Relaxed structures from a DFT study of Ti on Hf's site in a stack of monoclinic HfO2(010) between TiN(001) electrodes with 7.5 more O per nm²

They can include metastable forms and reference structures, such as a clean host or a free molecule. Learned potentials proposed many of the starting structures, and made any amorphous part.

A periodic cell (Hf55N60O128Ti61), relaxed in r2SCAN:
304
Lattice="10.59 0 0 3.6134 10.0883 0 0.1705 -0.6816 30.7804" pbc="T T T"
Ti 1.587 4.235 0.029
Ti 3.898 5.963 0.046
Ti 12.768 8.476 0.042
Ti 3.301 1.715 0.164
N 10.103 4.823 0.216
N 5.964 5.471 0.245
N 8.299 7.228 0.158
N 9.589 0.367 0.34
N 1.232 2.158 0.322
N 7.59 3.082 0.333
N 3.6 3.846 0.3
N 12.447 6.366 0.266
N 4.273 7.972 0.341
N 10.718 8.878 0.256
N 5.315 1.421 0.357
N 6.591 9.697 0.35
Ti 10.034 4.71 2.136
Ti 8.331 7.214 2.099
Ti 7.704 3.004 2.237
Ti 9.465 0.483 2.297
N 7.403 0.901 2.26
Ti 5.357 1.324 2.335
Ti 1.186 2.166 2.316
N 12.106 4.269 2.277
N 8.03 5.132 2.296
Ti 5.991 5.526 2.281
N 3.913 5.939 2.31
Ti 12.421 6.369 2.316
N 12.755 8.457 2.325
Ti 10.67 8.893 2.256
Ti 6.609 9.673 2.328
N 0.939 0.039 2.366
N 3.277 1.735 2.354
N 9.75 2.601 2.391
N 5.649 3.434 2.391
Ti 3.626 3.849 2.368
N 10.362 6.792 2.38
N 6.308 7.601 2.389
Ti 4.257 8.029 2.367
N 8.65 9.289 2.366
Ti 12.088 4.279 4.434
Ti 0.914 0.059 4.487
N 9.45 0.479 4.461
Ti 7.398 0.896 4.474
N 5.344 1.315 4.487
Ti 3.292 1.736 4.461
N 1.219 2.166 4.46
Ti 9.74 2.613 4.461
N 7.71 3.012 4.486
Ti 5.677 3.428 4.494
N 3.589 3.843 4.466
N 10.066 4.69 4.454
Ti 8.044 5.103 4.486
N 5.985 5.517 4.475
Ti 3.911 5.942 4.475
N 12.424 6.368 4.471
Ti 10.36 6.787 4.46
N 8.342 7.194 4.491
Ti 6.324 7.603 4.51
N 4.23 8.04 4.477
Ti 12.731 8.457 4.453
N 10.698 8.872 4.458
Ti 8.667 9.268 4.486
N 6.6 9.717 4.489
N 0.928 0.061 6.596
Ti 9.439 0.47 6.606
N 3.265 1.756 6.579
Ti 1.207 2.212 6.613
N 9.759 2.594 6.58
N 5.655 3.427 6.622
Ti 3.563 3.853 6.571
N 12.102 4.282 6.561
N 8.044 5.093 6.56
Ti 5.987 5.521 6.633
N 3.904 5.946 6.636
N 10.379 6.751 6.636
Ti 4.195 8.037 6.576
N 12.762 8.449 6.553
N 8.658 9.279 6.557
Ti 6.631 9.716 6.637
N 7.39 0.892 6.69
Ti 5.33 1.309 6.655
Ti 7.74 2.992 6.681
Ti 12.417 6.357 6.65
N 6.305 7.614 6.673
Ti 10.704 8.876 6.719
Ti 10.078 4.672 6.828
Ti 8.376 7.168 6.834
N 9.476 0.384 8.594
N 5.193 1.436 8.607
N 1.217 2.199 8.604
N 3.548 3.91 8.597
N 4.215 8.04 8.648
N 10.839 8.791 8.607
N 6.582 9.726 8.631
N 7.702 3.01 8.685
N 5.953 5.526 8.685
N 12.44 6.404 8.704
N 8.327 7.02 8.747
Ti 0.898 0.092 8.783
N 10.11 4.657 8.773
Ti 5.653 3.409 8.885
Ti 3.901 5.912 8.885
Ti 6.201 7.653 8.939
Ti 7.49 0.827 9.025
Ti 3.171 1.94 9.173
Ti 10.403 6.842 9.333
Ti 12.812 8.384 9.267
Ti 12.139 4.13 9.443
Ti 9.68 2.615 9.492
Ti 8.008 5.105 9.592
Ti 8.32 9.824 9.716
O 6.428 0.323 10.477
O 1.033 0.38 10.53
O 8.632 1.316 10.611
O 2.745 3.049 10.681
O 5.614 3.281 10.669
O 3.738 0.825 10.801
O 10.908 3.118 10.832
O 3.875 5.835 10.826
O 11.305 7.817 10.81
O 6.032 7.929 10.816
O 9.371 6.108 10.918
O 8.677 3.759 10.977
O 11.892 5.283 10.978
O 13.632 8.382 11.02
O 6.924 5.521 11.08
O 8.555 8.559 11.101
Ti 10.296 4.667 11.846
Hf 5.151 4.75 11.943
Hf 4.796 9.115 11.946
Hf 12.794 6.785 12.131
Hf 10.263 9.16 12.057
Hf 7.571 7.064 12.24
Hf 2.973 1.955 12.388
Hf 8.326 2.158 12.392
O 6.811 0.872 13.022
O 1.46 0.781 13.051
O 11.169 5.848 13.159
O 4.43 3.292 13.268
O 5.982 6.012 13.253
O 9.763 3.391 13.355
O 11.675 8.308 13.389
O 6.355 8.444 13.394
O 1.849 3.233 13.538
O 7.074 3.368 13.479
O 3.349 5.727 13.502
O 3.67 8.267 13.462
O 9.032 8.333 13.5
O 9.376 0.874 13.627
O 8.57 5.857 13.624
O 4.111 0.833 13.689
Hf 5.716 1.973 14.408
Hf 11.009 1.975 14.42
Hf 10.205 6.957 14.53
Hf 4.886 7.018 14.564
Hf 3.065 4.198 14.901
Hf 8.358 4.252 14.906
Hf 7.592 9.279 14.9
Hf 12.884 9.272 14.864
O 0.377 0.244 15.569
O 5.693 0.259 15.58
O 4.731 5.303 15.66
O 10.024 5.305 15.693
O 11.438 7.907 15.947
O 1.648 2.834 16.008
O 4.305 2.828 15.957
O 6.948 2.848 15.97
O 9.599 2.831 15.969
O 3.471 7.897 16.046
O 6.135 7.911 15.962
O 8.778 7.889 16.054
O 8.325 0.257 16.334
O 7.399 5.337 16.319
O 12.692 5.335 16.277
O 3.027 0.258 16.36
Hf 10.212 9.284 17.046
Hf 5.736 4.227 17.053
Hf 11.029 4.214 17.062
Hf 4.907 9.297 17.059
Hf 3.042 1.971 17.481
Hf 8.337 1.966 17.469
Hf 7.505 7.02 17.507
Hf 12.792 7.011 17.498
O 1.322 0.917 18.17
O 6.621 0.912 18.165
O 5.795 5.945 18.201
O 11.099 5.94 18.202
O 4.469 3.349 18.511
O 9.76 3.346 18.517
O 1.824 3.361 18.617
O 7.119 3.36 18.605
O 3.645 8.402 18.551
O 6.29 8.408 18.6
O 8.944 8.407 18.553
O 11.589 8.401 18.599
O 3.15 5.941 18.939
O 8.445 5.946 18.946
O 3.964 0.912 18.97
O 9.26 0.904 18.959
Hf 5.693 1.964 19.639
Hf 10.98 1.963 19.646
Hf 4.862 7.014 19.643
Hf 10.16 7.014 19.645
Hf 3.099 4.227 20.078
Hf 8.389 4.226 20.077
Hf 7.571 9.272 20.075
Hf 12.863 9.272 20.079
O 0.386 0.239 20.758
O 5.681 0.245 20.762
O 4.806 5.304 20.792
O 10.102 5.297 20.786
O 1.668 2.832 21.127
O 6.96 2.839 21.125
O 6.14 7.875 21.113
O 11.435 7.874 21.119
O 4.316 2.84 21.174
O 9.607 2.832 21.168
O 3.495 7.892 21.219
O 8.791 7.891 21.202
O 7.448 5.297 21.524
O 12.751 5.293 21.524
O 3.029 0.233 21.556
O 8.32 0.237 21.553
Hf 5.753 4.231 22.224
Hf 11.044 4.219 22.215
Hf 4.925 9.265 22.243
Hf 10.217 9.271 22.244
Hf 3.054 1.948 22.658
Hf 8.341 1.948 22.667
Hf 7.529 7.021 22.665
Hf 12.825 7.005 22.674
O 1.328 0.888 23.371
O 6.619 0.888 23.393
O 11.172 5.882 23.442
O 5.873 5.898 23.466
O 9.772 3.348 23.667
O 4.483 3.351 23.684
O 6.323 8.403 23.726
O 8.966 8.402 23.737
O 11.613 8.387 23.748
O 1.821 3.324 23.759
O 7.108 3.325 23.763
O 3.673 8.402 23.776
O 8.56 5.923 24.021
O 3.974 0.918 24.149
O 9.255 0.894 24.139
O 3.251 5.928 24.058
Hf 10.966 1.96 24.824
Hf 4.905 7.033 24.84
Hf 10.202 7.005 24.81
Hf 5.673 1.97 24.856
Hf 3.05 4.222 25.164
Hf 8.325 4.259 25.165
Hf 7.534 9.294 25.297
Hf 12.849 9.266 25.308
O 10.826 0.332 26.046
O 5.552 0.317 26.111
O 9.537 2.951 26.223
O 11.488 7.882 26.24
O 6.135 7.998 26.207
O 1.621 2.795 26.331
O 6.895 2.873 26.331
O 4.297 3.01 26.28
O 9.82 5.491 26.263
O 4.494 5.551 26.295
O 8.82 7.934 26.299
O 7.195 5.343 26.407
O 12.464 5.252 26.4
O 3.538 7.967 26.451
O 8.141 0.282 26.688
O 2.876 0.372 26.668
Hf 10.249 9.115 27.328
Hf 4.981 9.28 27.35
Hf 10.98 4.157 27.519
Hf 5.703 4.408 27.59
Hf 8.309 2.068 27.672
Hf 2.817 6.45 27.726
Hf 8.299 6.5 27.742
Hf 3.169 2.107 27.789
O 10.027 2.62 28.611
O 4.931 2.804 28.71
O 11.668 5.692 28.651
O 6.598 5.917 28.717
O 9.954 7.482 28.743
O 0.622 0.302 28.944
O 1.928 3.283 28.911
O 7.256 3.398 28.916
O 9.242 5.037 28.856
O 4.048 5.341 28.898
O 7.676 8.127 28.905
O 13.011 7.913 29.045
O 5.251 8.18 29.045
O 6.321 -0.169 29.119
O 3.316 0.746 29.198
O 8.531 0.785 29.233
Ti 10.236 1.398 30.038
Ti 10.583 6.123 30.137
Ti 6.425 7.071 30.247
Ti 8.888 8.599 30.219
Ti 8.202 4.333 30.426
Ti 5.772 2.82 30.458
Ti 4.815 9.281 30.557
Ti 7.483 0.285 30.695

A periodic cell (Hf55N60O128Ti61), relaxed in r2SCAN:
304
Lattice="10.59 0 0 3.6134 10.0883 0 0.1705 -0.6816 30.7804" pbc="T T T"
Ti 11.89 4.224 -0.001
N 7.975 7.256 0.132
Ti 12.372 8.548 0.097
Ti 2.952 1.65 0.175
N 9.732 4.878 0.211
N 5.639 5.552 0.232
N 4.957 1.352 0.326
N 0.937 2.166 0.317
N 7.167 3.115 0.326
N 3.25 3.861 0.349
N 12.093 6.389 0.265
N 10.395 8.948 0.296
N 6.265 9.683 0.349
N 9.295 0.366 0.367
N 3.917 7.97 0.386
Ti 9.685 4.731 2.148
Ti 7.995 7.236 2.092
Ti 7.36 3.038 2.217
Ti 9.124 0.535 2.299
N 7.063 0.941 2.267
Ti 5 1.325 2.349
N 2.93 1.744 2.336
Ti 0.852 2.184 2.326
N 11.753 4.293 2.275
N 7.677 5.158 2.344
Ti 5.655 5.576 2.333
Ti 12.051 6.373 2.282
N 12.399 8.475 2.339
Ti 10.327 8.913 2.274
Ti 6.258 9.675 2.349
N 0.593 0.052 2.393
N 9.399 2.624 2.4
N 5.29 3.462 2.355
Ti 3.251 3.881 2.381
N 3.547 5.96 2.358
N 10.019 6.816 2.385
N 5.961 7.618 2.389
Ti 3.889 8.04 2.41
N 8.305 9.3 2.382
Ti 0.555 0.071 4.499
N 9.099 0.492 4.474
Ti 7.045 0.925 4.48
N 4.99 1.332 4.473
Ti 2.936 1.751 4.457
N 0.865 2.182 4.47
Ti 9.396 2.623 4.478
N 7.353 3.03 4.484
Ti 5.301 3.445 4.491
N 3.232 3.861 4.488
Ti 11.753 4.302 4.451
N 9.715 4.704 4.499
Ti 7.679 5.114 4.494
N 5.617 5.539 4.473
Ti 3.543 5.97 4.509
N 12.075 6.386 4.493
Ti 10.021 6.804 4.481
N 7.991 7.213 4.505
Ti 5.96 7.619 4.524
N 3.873 8.057 4.501
Ti 12.383 8.461 4.475
N 10.348 8.907 4.478
Ti 8.327 9.301 4.483
N 6.248 9.734 4.482
N 11.75 4.288 6.534
N 0.581 0.08 6.607
Ti 9.079 0.487 6.632
Ti 4.967 1.332 6.592
N 2.912 1.77 6.605
Ti 11.46 2.221 6.606
N 9.393 2.575 6.606
Ti 7.351 2.985 6.647
N 5.279 3.436 6.632
Ti 3.188 3.886 6.608
N 7.668 5.117 6.627
Ti 5.645 5.531 6.588
N 10.016 6.808 6.557
Ti 3.838 8.054 6.583
N 12.387 8.476 6.56
N 8.303 9.307 6.564
Ti 6.29 9.728 6.589
N 7.038 0.917 6.664
Ti 9.708 4.672 6.69
N 3.545 5.964 6.66
Ti 8.034 7.217 6.711
N 5.958 7.636 6.665
Ti 10.354 8.905 6.693
Ti 12.004 6.356 6.882
N 9.15 0.407 8.644
N 4.905 1.394 8.625
N 11.417 2.237 8.639
O 9.453 4.415 8.621
N 6.315 9.724 8.62
N 7.274 3.026 8.7
N 3.181 3.916 8.67
N 5.657 5.506 8.661
N 8.016 7.129 8.739
N 3.978 8.106 8.692
N 10.283 8.983 8.693
Ti 0.621 0.1 8.772
N 11.335 5.931 8.829
N 12.447 6.72 8.829
Ti 5.204 3.362 8.901
Ti 3.735 6 8.889
Ti 5.995 7.741 8.911
Ti 7.074 0.941 9.107
Ti 7.523 5.074 9.081
Ti 2.857 1.68 9.226
Ti 9.387 2.522 9.215
Ti 11.968 3.974 9.542
Ti 9.873 7.222 9.511
Ti 12.684 8.576 9.482
Ti 8.255 9.682 9.511
O 0.854 0.418 10.521
O 6.147 0.469 10.633
O 8.305 1.591 10.559
O 2.293 2.752 10.736
O 3.552 0.579 10.778
O 4.971 3.2 10.751
O 3.902 5.925 10.844
O 6.075 7.832 10.826
O 10.025 3.317 10.931
O 7.051 5.223 10.923
O 11.332 7.928 10.875
O 8.714 8.397 10.949
O 9.473 6.041 11.075
O 13.659 8.5 11.135
O 12.025 5.134 11.16
Hf 5.227 4.836 11.926
Hf 5.007 9.211 11.926
Ti 10.469 4.858 12.116
Hf 13.008 6.8 12.142
Hf 7.798 6.89 12.135
Hf 10.329 9.235 12.094
Hf 3.451 2.005 12.275
Hf 8.824 2.096 12.405
O 1.901 0.794 13.024
O 7.256 0.845 13.063
O 6.33 5.914 13.236
O 4.853 3.323 13.335
O 3.718 5.701 13.418
O 11.566 5.873 13.352
O 3.941 8.237 13.427
O 9.199 8.217 13.433
O 6.603 8.386 13.375
O 11.846 8.374 13.44
O 4.567 0.772 13.533
O 9.849 0.794 13.533
O 2.303 3.188 13.526
O 7.572 3.272 13.456
O 10.186 3.376 13.464
O 8.983 5.715 13.517
Hf 11.455 1.942 14.395
Hf 6.117 1.957 14.372
Hf 5.224 7.033 14.51
Hf 10.473 7.013 14.581
Hf 7.86 9.284 14.842
Hf 13.179 9.254 14.848
Hf 3.421 4.193 14.908
Hf 8.718 4.198 14.948
O 5.995 0.239 15.544
O 0.696 0.228 15.553
O 5.06 5.322 15.639
O 10.314 5.335 15.738
O 6.433 7.913 15.949
O 1.983 2.841 15.997
O 4.64 2.823 15.965
O 7.277 2.846 15.958
O 9.938 2.816 16.005
O 3.77 7.885 16.008
O 9.051 7.91 16.019
O 11.732 7.9 15.983
O 3.323 0.278 16.299
O 8.628 0.266 16.297
O 2.426 5.33 16.275
O 7.705 5.341 16.287
Hf 6.049 4.227 17.035
Hf 5.212 9.288 17.044
Hf 10.507 9.299 17.043
Hf 11.351 4.212 17.064
Hf 3.363 1.969 17.475
Hf 8.664 1.959 17.478
Hf 7.807 7.014 17.495
Hf 13.102 7.006 17.491
O 1.64 0.907 18.158
O 6.932 0.913 18.155
O 6.104 5.943 18.188
O 11.423 5.929 18.214
O 4.784 3.347 18.508
O 10.08 3.339 18.528
O 3.951 8.39 18.53
O 9.249 8.395 18.528
O 2.142 3.348 18.611
O 7.435 3.355 18.589
O 6.599 8.402 18.591
O 11.892 8.398 18.603
O 3.457 5.937 18.938
O 8.753 5.936 18.929
O 4.28 0.9 18.951
O 9.574 0.887 18.952
Hf 11.294 1.95 19.642
Hf 6.003 1.964 19.636
Hf 5.165 7.004 19.635
Hf 10.461 7.003 19.637
Hf 3.406 4.227 20.079
Hf 8.696 4.219 20.077
Hf 7.87 9.273 20.073
Hf 13.166 9.256 20.08
O 0.694 0.22 20.749
O 5.99 0.231 20.749
O 5.116 5.291 20.771
O 10.406 5.283 20.779
O 1.972 2.823 21.124
O 7.27 2.826 21.11
O 6.43 7.874 21.112
O 11.728 7.859 21.128
O 4.62 2.829 21.172
O 9.911 2.813 21.161
O 3.789 7.877 21.216
O 9.08 7.88 21.183
O 2.476 5.277 21.541
O 7.741 5.293 21.515
O 3.327 0.223 21.555
O 8.633 0.21 21.561
Hf 6.051 4.223 22.226
Hf 11.342 4.207 22.22
Hf 10.509 9.245 22.237
Hf 5.213 9.247 22.251
Hf 8.648 1.928 22.663
Hf 3.332 1.954 22.652
Hf 7.797 7.028 22.651
Hf 13.108 7.005 22.684
O 1.607 0.881 23.349
O 6.912 0.872 23.358
O 6.124 5.911 23.433
O 11.436 5.891 23.405
O 4.759 3.336 23.687
O 7.397 3.308 23.721
O 10.061 3.315 23.651
O 9.24 8.395 23.714
O 2.104 3.311 23.78
O 3.953 8.387 23.778
O 6.596 8.392 23.769
O 11.894 8.373 23.803
O 8.82 5.927 23.991
O 4.249 0.885 24.128
O 3.485 5.94 24.099
O 9.542 0.861 24.173
Hf 5.936 1.913 24.794
Hf 11.252 1.91 24.825
Hf 10.47 6.984 24.806
Hf 5.177 7.007 24.878
Hf 8.622 4.265 25.127
Hf 3.34 4.237 25.207
Hf 7.824 9.286 25.305
Hf 13.165 9.233 25.355
O 0.621 0.259 26.058
O 5.906 0.253 26.064
O 4.884 5.412 26.14
O 10.173 5.378 26.076
O 7.117 2.842 26.237
O 9.778 2.886 26.194
O 1.856 2.771 26.344
O 4.539 2.922 26.32
O 11.772 7.779 26.326
O 6.445 7.937 26.297
O 9.098 7.905 26.3
O 7.478 5.292 26.404
O 12.786 5.193 26.531
O 3.816 7.927 26.508
O 8.436 0.197 26.728
O 3.24 0.37 26.677
Hf 10.497 9.071 27.418
Hf 11.151 4.118 27.457
Hf 5.941 4.222 27.455
Hf 5.37 9.293 27.5
Hf 8.473 2.055 27.6
Hf 8.155 6.677 27.741
Hf 3.273 2.154 27.831
Hf 13.255 6.707 27.785
O 10.115 2.627 28.636
O 11.51 5.739 28.597
O 7.425 3.412 28.708
O 6.499 5.839 28.702
O 9.112 5.162 28.816
O 9.76 7.542 28.785
O 7.422 8.266 28.815
O 10.964 0.076 28.91
O 4.905 2.918 28.864
O 1.947 3.325 28.917
O 3.772 5.528 28.982
O 6.126 -0.134 29.079
O 2.898 0.704 29.124
O 5.008 8.002 29.064
O 12.527 8.081 29.053
O 8.317 0.897 29.249
Ti 10.106 1.253 29.944
Ti 10.355 6.087 30.08
Ti 8.629 8.672 30.188
Ti 7.99 4.403 30.28
Ti 6.158 6.905 30.278
Ti 4.524 9.111 30.574
Ti 7.168 0.39 30.674
Ti 5.386 2.889 30.734
Ti 3.719 5.337 30.773
